Relaxed structures from a DFT study of a (100) superlattice of rutile TiO2 and HfO2; 3 and 3 cation planes in turn, stress-free

They can include metastable forms, forms that only their symmetry keeps from distorting, and reference structures, such as a clean host or a free molecule. Many lattices were held, and may come from another functional. Learned potentials proposed many of the starting structures, and made any amorphous part.

A crystal, started in the rutile structure (6 Hf, 24 O and 6 Ti atoms), loosely relaxed in PBEsol with the lattice free:
36
Lattice="-0.0165 4.698 0.0041 -0.0054 0.0054 6.2399 14.1305 -0.0494 -0.0125" pbc="T T T"
Ti 0.132 4.681 0.202
O 13.379 0.814 1.527
O 3.683 0.901 1.536
O 8.475 0.916 1.523
Hf 6.92 2.302 1.519
Hf 11.919 2.313 1.533
O 10.365 3.698 1.529
O 1.028 3.754 1.528
O 5.46 3.799 1.527
Ti 2.353 2.328 1.748
Ti 4.561 4.678 2.879
O 5.972 1.335 3.083
O 1.454 1.426 3.093
O 10.961 1.368 3.09
O 3.251 3.232 3.09
O 7.876 3.25 3.082
O 12.867 3.281 3.088
Hf 9.41 4.658 3.088
Ti 0.129 4.684 3.322
O 13.376 0.817 4.647
O 8.472 0.919 4.643
Hf 6.918 2.304 4.639
O 10.362 3.701 4.649
O 1.025 3.757 4.648
O 5.457 3.802 4.647
O 3.681 0.904 4.655
Hf 11.916 2.316 4.653
Ti 2.35 2.331 4.867
Ti 4.558 4.68 5.999
O 5.969 1.337 6.203
O 1.452 1.429 6.213
O 10.958 1.37 6.21
O 3.249 3.234 6.21
O 7.873 3.252 6.202
O 12.864 3.284 6.208
Hf 9.407 4.66 6.208

A crystal, started in the rutile structure (HfTiO4), relaxed in PBEsol with the lattice free:
{"group": "P2", "cell": {"a": 4.697, "b": 3.123, "c": 14.128, "beta": 90.41}, "sites": [["Hf", "1c", 0.5, 0.9786, 0], ["Hf", "2e", 0.0032, 0.48, 0.1768], ["O", "2e", 0.194, 0.975, 0.5639], ["O", "2e", 0.199, 0.9789, 0.8911], ["O", "2e", 0.2094, 0.9781, 0.2443], ["O", "2e", 0.297, 0.4783, 0.0672], ["O", "2e", 0.3014, 0.4727, 0.4065], ["O", "2e", 0.3149, 0.4784, 0.7203], ["Ti", "1b", 0, 0.5482, 0.5], ["Ti", "2e", 0.4985, 0.0492, 0.3432]]}

A crystal, started in the rutile structure (HfTiO4), relaxed in r2SCAN+rVV10 with the lattice free:
{"group": "P2", "cell": {"a": 4.688, "b": 3.123, "c": 14.11, "beta": 90.37}, "sites": [["Hf", "1c", 0.5, 0.9794, 0], ["Hf", "2e", 0.0027, 0.4807, 0.1769], ["O", "2e", 0.1928, 0.9775, 0.5637], ["O", "2e", 0.1998, 0.9798, 0.8909], ["O", "2e", 0.2096, 0.9792, 0.2443], ["O", "2e", 0.2963, 0.4792, 0.0672], ["O", "2e", 0.3026, 0.4759, 0.4064], ["O", "2e", 0.3149, 0.479, 0.72], ["Ti", "1b", 0, 0.541, 0.5], ["Ti", "2e", 0.4989, 0.0425, 0.3434]]}

A crystal, started in the rutile structure (HfTiO4), relaxed in LDA with the lattice free:
{"group": "P2", "cell": {"a": 4.656, "b": 3.094, "c": 14.019, "beta": 90.33}, "sites": [["Hf", "1c", 0.5, 0.9794, 0], ["Hf", "2e", 0.0024, 0.4804, 0.1775], ["O", "2e", 0.1922, 0.9785, 0.5637], ["O", "2e", 0.2013, 0.9796, 0.8904], ["O", "2e", 0.2103, 0.9788, 0.2449], ["O", "2e", 0.2947, 0.4792, 0.0671], ["O", "2e", 0.303, 0.4757, 0.4069], ["O", "2e", 0.3154, 0.4817, 0.7193], ["Ti", "1b", 0, 0.5396, 0.5], ["Ti", "2e", 0.4997, 0.0406, 0.3439]]}
